Relaxed point defects in ScIn7O12 (R3)

Each is one defect in a periodic cell, named by the atoms that it adds and removes. Nearby atoms may have rearranged, and its site needn't be the most stable one. Unless it was free, the lattice is the bulk crystal's, which may come from another functional.

O in place of one Sc atom (In21O37Sc2, charge -5), loosely relaxed in r2SCAN:
60
Lattice="-8.2254 -4.7489 0 -8.2254 4.7489 0 -2.7418 -1.583 -9.6965" pbc="T T T"
In -16.474 -0.051 -9.44
In -10.938 0.075 -9.286
In -5.274 -0.134 -9.059
O -11.472 -4.488 -8.83
O -6.526 -1.871 -8.676
O -17.112 -1.83 -8.593
O -14.53 0.024 -8.593
O -12.181 1.539 -8.555
O -14.665 -3.164 -8.476
O -9.213 -3.117 -8.545
O -11.812 -1.719 -8.504
O -8.985 0.106 -8.482
Sc -8.23 -1.623 -7.609
Sc -13.668 -1.53 -7.62
In -11.022 -3.422 -7.076
O -4.782 -0.731 -7.056
In -8.315 1.665 -6.989
In -5.234 -2.862 -6.927
O -7.35 -2.957 -6.122
O -12.863 -2.908 -6.075
O -9.87 -1.697 -6.12
O -15.305 -1.563 -6.1
O -12.873 -0.143 -6.118
O -7.514 -0.134 -6.076
O -10.134 1.643 -5.983
O -10.091 -4.87 -5.919
In -10.941 -0.087 -5.19
In -16.384 0.035 -5.206
In -5.493 -0.038 -5.248
O -4.762 -2.167 -5.01
In -10.934 3.122 -4.658
In -13.659 -1.575 -4.564
In -8.229 -1.596 -4.576
O -11.743 -1.466 -3.654
O -14.761 0.025 -3.696
O -3.823 0.019 -3.659
O -6.269 1.46 -3.666
O -8.971 -3.335 -3.6
O -9.277 -0.075 -3.595
O -8.987 3.343 -3.637
O -11.51 1.329 -3.499
O -6.518 -1.234 -3.439
In -5.355 -3.042 -3.043
In -8.208 1.574 -2.788
In -10.908 -3.209 -2.719
In -5.424 0.038 -2.088
In -16.358 0.009 -2.039
In -10.929 -0.038 -2.034
O -6.987 -3.11 -1.375
O -10.118 -1.776 -1.253
O -4.61 -1.783 -1.348
O -12.894 0.129 -1.336
O -1.87 0.131 -1.207
O -7.328 0.273 -1.165
O -9.762 1.555 -1.218
O -4.298 1.567 -1.209
O -7.325 2.987 -1.238
In -8.147 -1.504 -0.487
In -10.975 3.096 -0.35
In -13.577 -1.605 -0.326

O in place of one Sc atom (In21O37Sc2, charge +2, atomic moments summing to 0.8 μB), loosely relaxed in r2SCAN:
60
Lattice="-8.2254 -4.7489 0 -8.2254 4.7489 0 -2.7418 -1.583 -9.6965" pbc="T T T"
In -8.188 -4.62 -9.402
In -5.552 -0.026 -9.364
In -10.923 -0.092 -9.337
O -11.47 -4.868 -8.489
O -14.896 -3.113 -8.494
O -9.302 -3.073 -8.508
O -11.813 -1.906 -8.509
O -6.309 -1.754 -8.458
O -17.787 -1.454 -8.484
O -14.465 0.126 -8.514
O -9.011 0.207 -8.474
O -12.2 1.356 -8.428
O -2.593 -1.246 -7.996
Sc -13.715 -1.625 -7.612
Sc -8.2 -1.545 -7.575
In -10.884 -3.134 -6.875
In -13.769 1.521 -6.907
In -8.306 1.569 -6.861
O -12.896 -3.006 -6.173
O -15.358 -1.558 -6.165
O -7.47 -2.989 -6.115
O -9.806 -1.512 -6.097
O -12.906 -0.244 -6.086
O -7.403 -0.184 -6.09
O -10.166 -4.805 -5.913
O -10.133 1.71 -5.942
O -4.541 -1.694 -5.83
In -8.221 -4.742 -5.164
In -5.51 0.101 -5.199
In -10.98 -0.009 -5.145
In -10.921 3.171 -4.574
In -13.703 -1.57 -4.527
In -8.22 -1.576 -4.516
O -6.243 -1.429 -3.722
O -3.854 0.008 -3.665
O -6.31 1.443 -3.655
O -8.983 -3.301 -3.574
O -11.785 -1.421 -3.607
O -9.33 -0.058 -3.552
O -14.808 -0.006 -3.642
O -11.741 1.41 -3.58
O -9.02 3.362 -3.592
In -10.929 -3.192 -2.8
In -13.675 1.566 -2.801
In -8.247 1.589 -2.775
In -16.418 0.01 -2.057
In -5.442 -0.004 -2.144
In -10.972 -0.028 -2.031
O -4.635 -1.747 -1.253
O -7.061 -3.119 -1.248
O -7.348 0.201 -1.249
O -1.887 0.186 -1.158
O -9.818 1.537 -1.168
O -4.333 1.552 -1.248
O -10.152 -1.803 -1.101
O -12.929 0.166 -1.106
O -7.426 3.002 -1.142
In -13.694 -1.667 -0.415
In -8.169 -1.538 -0.437
In -10.943 3.163 -0.407

O in place of one Sc atom (In21O37Sc2, charge -2, atomic moments summing to 0.9 μB), loosely relaxed in r2SCAN:
60
Lattice="-8.2254 -4.7489 0 -8.2254 4.7489 0 -2.7418 -1.583 -9.6965" pbc="T T T"
In -10.895 -0.063 -9.403
In -8.253 -4.753 -9.289
In -5.464 -0.018 -9.301
O -11.274 2.748 -8.593
O -11.812 -4.402 -8.548
O -9.292 -3.091 -8.485
O -17.104 -1.804 -8.534
O -6.352 -1.779 -8.472
O -11.839 -1.671 -8.468
O -9.007 0.1 -8.488
O -14.452 0.164 -8.474
O -12.062 1.556 -8.493
O -14.75 -3.142 -8.446
Sc -13.7 -1.588 -7.587
Sc -8.241 -1.573 -7.559
In -10.976 -3.296 -6.961
In -5.471 -3.112 -6.88
In -8.324 1.666 -6.946
O -12.919 -2.965 -6.076
O -7.428 -2.975 -6.058
O -9.852 -1.63 -6.084
O -15.311 -1.545 -6.066
O -12.907 -0.17 -6.081
O -7.467 -0.154 -6.08
O -10.104 -4.801 -5.88
O -4.516 -1.572 -5.941
O -10.091 1.644 -5.914
In -10.974 -0.053 -5.197
In -5.54 0.037 -5.192
In -8.208 -4.732 -5.119
In -2.765 -1.587 -4.73
In -13.714 -1.575 -4.516
In -8.242 -1.587 -4.503
O -11.79 -1.436 -3.655
O -6.347 -1.394 -3.593
O -14.818 -0.01 -3.605
O -9.352 -0.041 -3.592
O -3.888 -0.008 -3.618
O -11.788 1.42 -3.633
O -6.328 1.427 -3.643
O -9.074 3.363 -3.596
O -8.991 -3.308 -3.53
In -10.962 -3.203 -2.777
In -5.481 -3.149 -2.768
In -8.273 1.599 -2.816
In -10.975 0.004 -2.097
In -5.494 0.015 -2.088
In -16.451 -0.027 -1.977
O -7.092 -3.177 -1.195
O -10.189 -1.762 -1.249
O -4.725 -1.755 -1.188
O -7.436 0.139 -1.248
O -1.963 0.142 -1.187
O -12.874 0.189 -1.233
O -9.847 1.595 -1.206
O -4.369 1.576 -1.195
O -7.373 2.933 -1.224
In -8.256 -1.592 -0.35
In -2.814 -1.61 -0.377
In -13.656 -1.568 -0.318

O in place of one Sc atom (In21O37Sc2, charge -4, atomic moments summing to 0.9 μB), loosely relaxed in r2SCAN:
60
Lattice="-8.2254 -4.7489 0 -8.2254 4.7489 0 -2.7418 -1.583 -9.6965" pbc="T T T"
In -16.463 -0.04 -9.417
In -10.931 0.067 -9.301
In -5.345 -0.122 -9.16
O -11.591 -4.483 -8.705
O -6.486 -1.852 -8.635
O -17.099 -1.823 -8.587
O -12.169 1.535 -8.582
O -14.671 -3.177 -8.469
O -9.249 -3.119 -8.538
O -11.804 -1.718 -8.491
O -14.518 0.058 -8.541
O -8.976 0.102 -8.49
Sc -13.672 -1.556 -7.613
Sc -8.229 -1.615 -7.608
In -10.988 -3.352 -7.02
In -5.287 -2.994 -6.996
O -4.585 -0.774 -7.029
In -8.303 1.659 -6.993
O -7.36 -2.968 -6.132
O -12.868 -2.925 -6.062
O -9.85 -1.667 -6.117
O -15.294 -1.572 -6.089
O -12.87 -0.174 -6.115
O -7.455 -0.151 -6.096
O -10.112 1.643 -5.985
O -10.076 -4.842 -5.914
O -4.756 -2.121 -5.168
In -10.942 -0.071 -5.201
In -16.376 0.031 -5.202
In -5.48 -0.01 -5.235
In -10.922 3.137 -4.699
In -8.217 -1.594 -4.572
In -13.665 -1.575 -4.546
O -11.74 -1.461 -3.657
O -14.755 0.04 -3.684
O -3.833 -0.004 -3.659
O -6.268 1.451 -3.651
O -8.963 -3.326 -3.599
O -9.289 -0.063 -3.613
O -8.989 3.348 -3.637
O -6.471 -1.265 -3.464
O -11.572 1.359 -3.542
In -5.372 -3.044 -3.006
In -8.214 1.576 -2.789
In -10.909 -3.216 -2.749
In -10.935 -0.037 -2.064
In -5.44 0.038 -2.071
In -16.365 0.011 -2.043
O -7.028 -3.109 -1.313
O -4.623 -1.777 -1.315
O -12.888 0.15 -1.331
O -10.126 -1.782 -1.246
O -1.882 0.139 -1.218
O -7.352 0.246 -1.173
O -9.78 1.545 -1.237
O -4.295 1.572 -1.204
O -7.329 2.984 -1.246
In -8.181 -1.521 -0.422
In -10.961 3.095 -0.373
In -13.595 -1.589 -0.334

O in place of one In atom (In20O37Sc3, charge +1, atomic moments summing to 1.7 μB), loosely relaxed in r2SCAN:
60
Lattice="-8.2254 -4.7489 0 -8.2254 4.7489 0 -2.7418 -1.583 -9.6965" pbc="T T T"
In -16.451 -0.002 -9.305
In -10.952 0.037 -9.258
In -5.473 -0.018 -9.303
O -17.311 -1.779 -8.565
O -6.401 -1.777 -8.569
O -8.955 0.097 -8.586
O -11.754 -4.612 -8.487
O -14.771 -3.089 -8.508
O -9.284 -3.101 -8.502
O -14.496 0.1 -8.484
O -12.076 1.65 -8.53
O -11.835 -1.724 -8.436
Sc -13.71 -1.582 -7.565
Sc -8.224 -1.58 -7.62
Sc -10.967 3.154 -7.37
In -5.486 -3.167 -6.974
In -8.218 1.578 -6.996
In -10.976 -3.175 -6.923
O -10.146 1.625 -6.278
O -10.091 -4.894 -6.18
O -4.433 -1.564 -6.217
O -12.928 -2.971 -6.074
O -7.41 -2.973 -6.105
O -9.816 -1.609 -6.079
O -7.426 -0.193 -6.106
O -15.357 -1.587 -6.024
O -12.903 -0.156 -6.022
In -8.265 -4.711 -5.285
In -5.48 -0.064 -5.305
In -10.899 0.016 -5.289
In -13.703 -1.573 -4.504
In -8.201 -1.604 -4.536
O -10.9 2.884 -3.972
O -4.03 0.299 -3.665
O -9.607 2.984 -3.68
O -9.032 -3.403 -3.644
O -6.269 -1.403 -3.646
O -11.765 -1.253 -3.638
O -14.931 -0.034 -3.63
O -9.327 -0.036 -3.621
O -6.245 1.386 -3.629
O -11.5 1.682 -3.63
In -10.92 -3.058 -2.755
In -5.542 -3.15 -2.762
In -8.175 1.449 -2.69
In -8.215 -4.657 -1.959
In -10.91 -0.034 -1.984
In -5.467 -0.006 -1.963
O -4.62 -1.792 -1.266
O -1.971 0.146 -1.308
O -12.894 0.198 -1.327
O -7.449 2.988 -1.327
O -7.078 -3.103 -1.201
O -10.102 -1.784 -1.189
O -7.393 0.16 -1.151
O -9.816 1.557 -1.195
O -4.331 1.641 -1.235
In -13.718 -1.56 -0.371
In -10.945 3.151 -0.333
In -8.216 -1.575 -0.248

O in place of one In atom (In20O37Sc3, charge -1), loosely relaxed in r2SCAN:
60
Lattice="-8.2254 -4.7489 0 -8.2254 4.7489 0 -2.7418 -1.583 -9.6965" pbc="T T T"
In -8.251 -4.745 -9.306
In -10.955 0.027 -9.285
In -5.476 -0.031 -9.316
O -6.414 -1.793 -8.564
O -11.758 -4.603 -8.502
O -14.766 -3.1 -8.489
O -9.314 -3.083 -8.519
O -17.299 -1.774 -8.525
O -11.851 -1.734 -8.467
O -14.508 0.097 -8.489
O -8.969 0.094 -8.538
O -12.091 1.623 -8.522
Sc -13.711 -1.577 -7.567
Sc -8.224 -1.589 -7.608
Sc -10.983 3.146 -7.38
In -5.528 -3.179 -6.973
In -8.172 1.545 -6.953
In -10.986 -3.14 -6.945
O -4.466 -1.576 -6.255
O -10.118 1.624 -6.291
O -10.124 -4.869 -6.24
O -12.932 -2.962 -6.088
O -7.475 -3.041 -6.115
O -15.355 -1.562 -6.064
O -9.835 -1.563 -6.092
O -7.349 -0.229 -6.104
O -12.905 -0.16 -6.035
In -8.361 -4.797 -5.222
In -5.367 -0.065 -5.186
In -10.919 0.072 -5.228
In -8.198 -1.627 -4.554
In -13.735 -1.595 -4.506
O -6.285 -1.461 -3.65
O -6.387 1.431 -3.66
O -9.353 3.076 -3.656
O -9.059 -3.398 -3.648
O -11.803 -1.283 -3.642
O -9.324 -0.086 -3.625
O -14.914 -0.031 -3.624
O -4.002 0.189 -3.598
O -11.498 1.574 -3.582
O -10.878 2.976 -3.558
In -5.484 -3.163 -2.751
In -10.995 -3.148 -2.797
In -8.235 1.487 -2.717
In -5.462 0.03 -2.069
In -8.244 -4.721 -2.019
In -10.93 -0.05 -2.024
O -12.895 0.185 -1.278
O -7.099 -3.154 -1.213
O -10.125 -1.805 -1.224
O -4.682 -1.783 -1.213
O -7.393 0.154 -1.186
O -1.949 0.164 -1.23
O -9.829 1.521 -1.165
O -4.357 1.649 -1.189
O -7.443 2.986 -1.248
In -10.964 3.142 -0.376
In -13.73 -1.559 -0.338
In -8.223 -1.589 -0.306

O in place of one In atom (In20O37Sc3, charge -3), loosely relaxed in r2SCAN:
60
Lattice="-8.2254 -4.7489 0 -8.2254 4.7489 0 -2.7418 -1.583 -9.6965" pbc="T T T"
In -5.46 -0.002 -9.376
In -10.966 0.032 -9.338
O -14.784 -3.136 -8.502
O -17.378 -2.089 -8.491
O -11.894 -1.706 -8.523
O -6.328 -1.721 -8.493
O -8.986 0.109 -8.524
O -11.974 1.717 -8.504
O -11.82 -4.554 -8.446
O -9.445 -2.885 -8.423
O -14.269 0.17 -8.446
O -17.343 -0.638 -8.201
Sc -13.757 -1.524 -7.657
Sc -8.214 -1.627 -7.637
Sc -2.674 -1.446 -7.577
In -13.644 1.588 -6.973
In -10.984 -3.059 -6.94
In -8.188 1.51 -6.926
O -7.394 -2.987 -6.116
O -12.927 -2.949 -6.095
O -15.323 -1.6 -6.096
O -4.338 -1.57 -6.087
O -9.799 -1.502 -6.054
O -12.845 -0.18 -6.065
O -7.369 -0.21 -6.079
O -10.114 1.817 -6.041
O -10.302 -4.819 -5.925
In -8.264 -4.756 -5.346
In -10.936 0.047 -5.188
In -5.447 0.018 -5.219
In -8.178 -1.619 -4.508
In -2.774 -1.565 -4.462
In -13.69 -1.531 -4.524
O -9.072 -3.364 -3.739
O -11.727 -1.427 -3.693
O -6.257 -1.411 -3.678
O -14.824 0.039 -3.708
O -3.875 0.053 -3.665
O -6.285 1.441 -3.665
O -9.018 3.326 -3.696
O -9.296 -0.004 -3.648
O -11.774 1.411 -3.64
In -10.939 -3.166 -2.783
In -8.204 1.588 -2.772
In -13.702 1.577 -2.57
In -16.475 -0.021 -2.153
In -10.898 -0.02 -2.079
In -5.482 0.021 -2.096
O -7.246 -3.16 -1.404
O -12.809 0.064 -1.356
O -4.613 -1.663 -1.347
O -9.823 1.622 -1.255
O -7.374 2.985 -1.263
O -10.064 -1.785 -1.23
O -1.958 0.123 -1.249
O -7.418 0.179 -1.239
O -4.337 1.612 -1.246
In -13.653 -1.53 -0.399
In -8.075 -1.653 -0.283
In -2.845 -1.642 -0.308

O in place of one In atom (In20O37Sc3, charge -5), relaxed in r2SCAN:
60
Lattice="-8.2254 -4.7489 0 -8.2254 4.7489 0 -2.7418 -1.583 -9.6965" pbc="T T T"
In -10.909 -0.039 -9.313
In -5.492 0.004 -9.345
O -11.957 1.655 -8.506
O -14.721 -3.127 -8.435
O -9.403 -2.974 -8.401
O -11.863 -1.652 -8.384
O -6.332 -1.745 -8.442
O -8.957 0.051 -8.446
O -14.29 0.172 -8.364
O -11.968 -4.425 -8.235
O -17.118 -1.922 -8.213
Sc -2.586 -1.431 -7.923
Sc -13.72 -1.533 -7.57
Sc -8.213 -1.657 -7.536
In -10.943 -3.08 -6.894
In -13.572 1.601 -6.918
In -8.186 1.503 -6.833
O -10.105 -4.95 -6.174
O -4.254 -1.534 -6.166
O -7.324 -3.001 -6.021
O -12.851 -2.89 -5.977
O -15.249 -1.609 -5.982
O -9.745 -1.57 -5.972
O -12.835 -0.156 -5.961
O -7.36 -0.218 -6.028
O -10.12 1.71 -5.99
In -16.431 -0.03 -5.254
In -5.394 0.036 -5.296
In -10.884 -0.015 -5.124
In -2.717 -1.569 -4.59
In -13.672 -1.535 -4.421
In -8.063 -1.719 -4.254
O -9.236 -3.471 -3.861
O -6.009 -1.349 -3.838
O -3.795 0.063 -3.713
O -11.713 -1.408 -3.613
O -9.254 -0.054 -3.567
O -14.817 0.018 -3.606
O -11.711 1.438 -3.599
O -6.289 1.427 -3.639
O -9.015 3.318 -3.633
In -10.96 -3.175 -2.719
In -8.204 1.591 -2.713
In -5.432 -3.116 -2.631
O -7.464 -2.572 -2.227
In -5.47 0.062 -2.109
In -8.226 -4.681 -2.031
In -10.902 -0.035 -2.015
O -4.669 -1.65 -1.284
O -12.852 0.117 -1.347
O -10.074 -1.8 -1.17
O -7.404 0.137 -1.182
O -2.058 0.106 -1.232
O -9.84 1.59 -1.187
O -4.399 1.691 -1.202
O -7.354 2.93 -1.23
In -7.983 -1.864 -0.306
In -11.086 3.085 -0.263
In -13.733 -1.379 -0.213
O -7.697 -4.005 -0.148

O in place of one In atom (In20O37Sc3, charge +2, atomic moments summing to 0.8 μB), loosely relaxed in r2SCAN:
60
Lattice="-8.2254 -4.7489 0 -8.2254 4.7489 0 -2.7418 -1.583 -9.6965" pbc="T T T"
In -8.209 -4.737 -9.314
In -10.96 0.016 -9.26
In -5.483 -0.018 -9.328
O -17.293 -1.776 -8.576
O -8.961 0.106 -8.566
O -11.778 -4.644 -8.458
O -14.776 -3.102 -8.507
O -9.294 -3.103 -8.501
O -6.356 -1.774 -8.507
O -14.481 0.077 -8.502
O -12.072 1.642 -8.509
O -11.83 -1.753 -8.424
Sc -13.708 -1.611 -7.57
Sc -8.229 -1.588 -7.607
Sc -10.881 3.155 -7.503
In -13.731 1.508 -7.005
In -8.211 1.57 -6.992
In -10.972 -3.18 -6.903
O -4.473 -1.492 -6.287
O -10.182 1.622 -6.296
O -10.091 -4.923 -6.219
O -7.402 -2.983 -6.105
O -9.798 -1.612 -6.078
O -7.423 -0.19 -6.091
O -12.917 -2.961 -6.043
O -15.355 -1.588 -6.032
O -12.892 -0.156 -6.014
In -8.284 -4.722 -5.279
In -10.894 -0.01 -5.273
In -5.528 0.034 -5.218
In -8.203 -1.616 -4.52
In -13.715 -1.547 -4.483
O -10.87 2.912 -4.078
O -9.045 -3.404 -3.652
O -6.26 -1.406 -3.661
O -3.98 0.196 -3.653
O -9.585 3.075 -3.659
O -11.761 -1.264 -3.632
O -14.936 -0.016 -3.625
O -9.336 -0.024 -3.632
O -6.262 1.415 -3.597
O -11.498 1.76 -3.631
In -10.932 -3.085 -2.766
In -5.553 -3.138 -2.735
In -8.198 1.469 -2.687
In -8.219 -4.663 -1.974
In -10.907 -0.046 -1.982
In -5.482 0 -1.973
O -12.893 0.202 -1.337
O -1.957 0.155 -1.278
O -7.457 2.99 -1.309
O -7.088 -3.111 -1.183
O -10.103 -1.797 -1.188
O -4.634 -1.774 -1.235
O -7.405 0.157 -1.159
O -9.818 1.543 -1.183
O -4.335 1.629 -1.245
In -13.719 -1.566 -0.385
In -10.932 3.15 -0.354
In -8.22 -1.573 -0.247

O in place of one In atom (In20O37Sc3, charge -2, atomic moments summing to 0.9 μB), loosely relaxed in r2SCAN:
60
Lattice="-8.2254 -4.7489 0 -8.2254 4.7489 0 -2.7418 -1.583 -9.6965" pbc="T T T"
In -5.464 -0.004 -9.366
In -10.973 0.025 -9.317
O -17.433 -1.954 -8.577
O -14.824 -3.124 -8.507
O -11.909 -1.701 -8.508
O -6.339 -1.723 -8.489
O -8.987 0.174 -8.494
O -11.974 1.714 -8.478
O -11.811 -4.574 -8.444
O -9.472 -2.863 -8.442
O -17.314 -0.605 -8.371
O -14.278 0.183 -8.447
Sc -13.759 -1.521 -7.66
Sc -8.223 -1.621 -7.634
Sc -2.791 -1.478 -7.556
In -13.684 1.578 -6.953
In -10.98 -3.063 -6.93
In -8.171 1.49 -6.902
O -12.928 -2.965 -6.103
O -7.424 -2.992 -6.12
O -15.357 -1.578 -6.133
O -4.337 -1.577 -6.094
O -9.797 -1.501 -6.056
O -12.869 -0.187 -6.058
O -7.355 -0.222 -6.073
O -10.108 1.807 -6.097
O -10.206 -4.883 -6.018
In -8.226 -4.744 -5.242
In -10.945 0.044 -5.193
In -5.446 0.012 -5.205
In -8.185 -1.604 -4.505
In -2.741 -1.577 -4.469
In -13.676 -1.54 -4.523
O -9.057 -3.354 -3.708
O -11.716 -1.436 -3.696
O -6.262 -1.417 -3.676
O -14.823 0.014 -3.676
O -3.847 0.05 -3.703
O -11.76 1.41 -3.659
O -6.284 1.446 -3.66
O -9.015 3.332 -3.659
O -9.294 0.012 -3.649
In -10.935 -3.17 -2.775
In -8.197 1.592 -2.749
In -13.696 1.564 -2.562
In -16.475 -0.019 -2.104
In -10.889 -0.014 -2.088
In -5.481 0.007 -2.119
O -4.588 -1.674 -1.382
O -12.811 0.044 -1.365
O -7.218 -3.164 -1.343
O -10.084 -1.78 -1.213
O -1.951 0.129 -1.227
O -7.399 0.193 -1.225
O -9.815 1.618 -1.235
O -4.323 1.567 -1.249
O -7.367 2.997 -1.208
In -13.623 -1.582 -0.434
In -8.107 -1.621 -0.304
In -2.845 -1.64 -0.31

O in place of one In atom (In20O37Sc3, charge -4, atomic moments summing to 0.9 μB), relaxed in r2SCAN:
60
Lattice="-8.2254 -4.7489 0 -8.2254 4.7489 0 -2.7418 -1.583 -9.6965" pbc="T T T"
In -10.918 -0.014 -9.315
In -5.498 0.003 -9.34
O -8.959 0.07 -8.454
O -11.973 1.65 -8.481
O -14.751 -3.122 -8.441
O -9.403 -2.971 -8.391
O -11.854 -1.686 -8.438
O -6.332 -1.741 -8.443
O -14.289 0.169 -8.374
O -11.93 -4.464 -8.297
O -17.192 -1.912 -8.33
Sc -2.64 -1.479 -7.78
Sc -13.711 -1.528 -7.591
Sc -8.212 -1.648 -7.53
In -10.942 -3.085 -6.886
In -8.191 1.521 -6.885
In -13.603 1.591 -6.91
O -10.119 -4.946 -6.147
O -4.276 -1.537 -6.141
O -7.339 -2.994 -6.019
O -12.865 -2.915 -6.013
O -15.271 -1.605 -6.025
O -9.757 -1.561 -5.98
O -12.828 -0.171 -5.986
O -7.378 -0.2 -6.033
O -10.124 1.745 -6.039
In -5.426 0.034 -5.273
In -16.428 -0.029 -5.249
In -10.881 0.002 -5.139
In -2.72 -1.56 -4.557
In -13.662 -1.535 -4.447
In -8.09 -1.71 -4.263
O -9.206 -3.461 -3.839
O -6.064 -1.358 -3.796
O -3.804 0.065 -3.701
O -11.707 -1.412 -3.625
O -14.809 0.022 -3.618
O -9.259 -0.045 -3.575
O -11.713 1.434 -3.62
O -6.279 1.437 -3.641
O -9.01 3.322 -3.642
In -10.945 -3.171 -2.718
In -8.198 1.594 -2.729
In -5.425 -3.123 -2.62
O -7.464 -2.638 -2.092
In -5.467 0.057 -2.109
In -8.196 -4.7 -2.033
In -10.902 -0.027 -2.026
O -12.852 0.106 -1.353
O -4.632 -1.646 -1.307
O -10.083 -1.788 -1.161
O -1.975 0.129 -1.205
O -7.392 0.167 -1.188
O -9.83 1.6 -1.196
O -4.373 1.661 -1.202
O -7.353 2.948 -1.244
In -8.015 -1.756 -0.272
In -13.699 -1.44 -0.267
In -11.071 3.093 -0.261
O -7.595 -4.077 -0.008

Sc in place of one O atom (In21O35Sc4, charge +3), loosely relaxed in r2SCAN:
60
Lattice="-8.2254 -4.7489 0 -8.2254 4.7489 0 -2.7418 -1.583 -9.6965" pbc="T T T"
In -10.97 -0.068 -9.354
In -16.354 0.005 -9.417
In -5.523 0.071 -9.33
O -9.316 -3.164 -8.567
O -11.845 -1.824 -8.579
O -6.287 -1.771 -8.602
O -14.417 0.152 -8.553
O -9.009 0.18 -8.573
O -11.751 -4.764 -8.516
O -14.828 -3.064 -8.539
O -17.429 -1.664 -8.48
O -11.922 1.703 -8.523
Sc -8.209 -1.572 -7.713
Sc -13.687 -1.569 -7.615
Sc -10.995 3.147 -7.106
In -5.476 -3.155 -7.004
In -10.985 -3.089 -6.989
In -8.195 1.553 -6.986
O -7.429 -2.967 -6.237
O -15.319 -1.54 -6.196
O -9.791 -1.517 -6.212
O -12.839 -0.158 -6.177
O -7.331 -0.206 -6.203
O -12.912 -2.942 -6.135
O -10.301 -4.843 -5.988
O -10.071 1.773 -5.978
O -4.389 -1.649 -5.947
In -8.294 -4.729 -5.585
In -10.942 -0.029 -5.198
In -5.448 0.069 -5.206
In -8.163 -1.552 -4.632
In -13.762 -1.409 -4.487
In -10.952 3.147 -4.279
O -8.989 -3.368 -3.866
O -8.879 3.307 -3.859
O -11.764 -1.402 -3.674
O -6.283 -1.421 -3.671
O -6.252 1.468 -3.668
O -9.303 -0.062 -3.648
O -3.815 0.02 -3.621
O -11.705 1.364 -3.611
In -13.737 1.416 -2.973
In -10.924 -3.127 -2.841
In -8.186 1.531 -2.836
Sc -16.43 -0.003 -2.666
In -10.936 -0.016 -2.072
In -5.446 -0.041 -2.134
O -1.681 0.049 -1.373
O -7.248 -3.304 -1.302
O -4.687 -1.846 -1.325
O -9.776 1.617 -1.264
O -7.396 3.195 -1.318
O -10.112 -1.823 -1.239
O -12.9 0.147 -1.232
O -7.352 0.234 -1.233
O -4.275 1.514 -1.24
In -13.638 -1.652 -0.441
In -2.789 -1.604 -0.446
In -8.174 -1.534 -0.438
In -16.422 -0.002 -0.045

Sc in place of one O atom (In21O35Sc4, charge +5), loosely relaxed in r2SCAN:
60
Lattice="-8.2254 -4.7489 0 -8.2254 4.7489 0 -2.7418 -1.583 -9.6965" pbc="T T T"
In -10.93 0.023 -9.494
In -13.736 -4.59 -9.364
In -8.258 -4.765 -9.139
O -12.059 1.775 -8.864
O -6.327 -1.707 -8.778
O -11.792 -4.595 -8.561
O -11.837 -1.696 -8.594
O -14.45 0.143 -8.634
O -9.003 0.153 -8.581
O -9.314 -3.091 -8.5
O -14.815 -3.048 -8.504
O -17.32 -1.79 -8.5
Sc -13.686 -1.545 -7.674
Sc -8.213 -1.512 -7.715
Sc -2.728 -1.545 -7.724
Sc -5.429 -3.077 -7.574
In -10.966 -3.114 -7.037
In -8.22 1.606 -6.962
O -10.202 -4.923 -6.192
O -7.21 -2.999 -6.23
O -12.878 -2.897 -6.158
O -4.462 -1.654 -6.22
O -9.758 -1.594 -6.159
O -7.38 -0.192 -6.17
O -12.902 0.06 -6.249
O -10.199 1.801 -6.166
O -15.3 -1.502 -6.144
In -8.281 -4.698 -5.381
In -10.91 -0.013 -5.372
In -5.445 0.076 -5.339
In -5.446 -3.128 -4.967
In -13.737 -1.605 -4.592
In -8.23 -1.515 -4.573
In -10.892 3.201 -4.598
O -11.805 -1.294 -3.804
O -9.386 0.043 -3.756
O -14.665 0.146 -3.755
O -6.282 1.374 -3.763
O -9.007 -3.35 -3.714
O -6.246 -1.535 -3.738
O -3.816 -0.005 -3.693
O -11.917 1.526 -3.71
O -8.987 3.42 -3.698
In -11 -3.046 -3.026
In -8.207 1.585 -2.903
In -5.441 -3.124 -2.347
In -16.271 0.005 -2.285
In -10.926 -0.055 -2.172
In -5.472 0.105 -2.156
O -10.091 -1.891 -1.363
O -9.838 1.609 -1.406
O -7.331 3.002 -1.38
O -7.425 0.171 -1.35
O -4.234 1.621 -1.341
O -7.15 -3.259 -1.116
O -4.773 -1.61 -1.118
O -12.765 0.193 -1.127
In -11.04 3.03 -0.594
In -13.683 -1.574 -0.385
In -8.208 -1.551 -0.402

Sc in place of one O atom (In21O35Sc4, charge +4, atomic moments summing to 0.6 μB), loosely relaxed in r2SCAN:
60
Lattice="-8.2254 -4.7489 0 -8.2254 4.7489 0 -2.7418 -1.583 -9.6965" pbc="T T T"
In -10.947 0.015 -9.49
In -13.73 -4.602 -9.382
In -16.407 0.013 -9.167
O -12.002 1.766 -8.802
O -6.347 -1.683 -8.737
O -14.378 0.14 -8.697
O -11.821 -1.711 -8.578
O -9.013 0.159 -8.571
O -11.793 -4.592 -8.544
O -14.807 -3.058 -8.507
O -9.294 -3.098 -8.496
O -17.286 -1.752 -8.491
Sc -13.684 -1.541 -7.683
Sc -8.211 -1.509 -7.709
Sc -2.706 -1.538 -7.717
Sc -5.425 -3.095 -7.627
In -10.96 -3.118 -7.026
In -8.215 1.613 -6.964
O -10.201 -4.919 -6.176
O -7.223 -3.013 -6.244
O -12.877 -2.891 -6.153
O -4.464 -1.658 -6.217
O -9.768 -1.582 -6.16
O -15.29 -1.501 -6.153
O -7.387 -0.187 -6.157
O -12.91 0.046 -6.242
O -10.193 1.798 -6.164
In -8.275 -4.709 -5.356
In -10.924 -0.01 -5.356
In -5.443 0.076 -5.346
In -5.47 -3.134 -4.989
In -13.744 -1.601 -4.575
In -8.244 -1.515 -4.57
In -10.901 3.194 -4.596
O -11.805 -1.31 -3.787
O -9.394 0.043 -3.75
O -6.285 1.365 -3.759
O -9.026 -3.34 -3.734
O -6.26 -1.546 -3.743
O -3.839 -0.004 -3.719
O -14.709 0.142 -3.745
O -11.934 1.509 -3.729
O -8.974 3.386 -3.747
In -11.001 -3.068 -2.987
In -8.206 1.579 -2.89
In -5.479 -3.157 -2.357
In -16.427 -0.001 -2.202
In -10.933 -0.038 -2.151
In -5.468 0.072 -2.156
O -10.093 -1.868 -1.351
O -9.832 1.602 -1.392
O -7.346 2.996 -1.374
O -7.414 0.155 -1.34
O -4.262 1.62 -1.337
O -7.16 -3.267 -1.108
O -4.725 -1.645 -1.145
O -12.786 0.17 -1.14
In -2.682 -1.482 -0.754
In -13.705 -1.574 -0.38
In -8.198 -1.564 -0.386
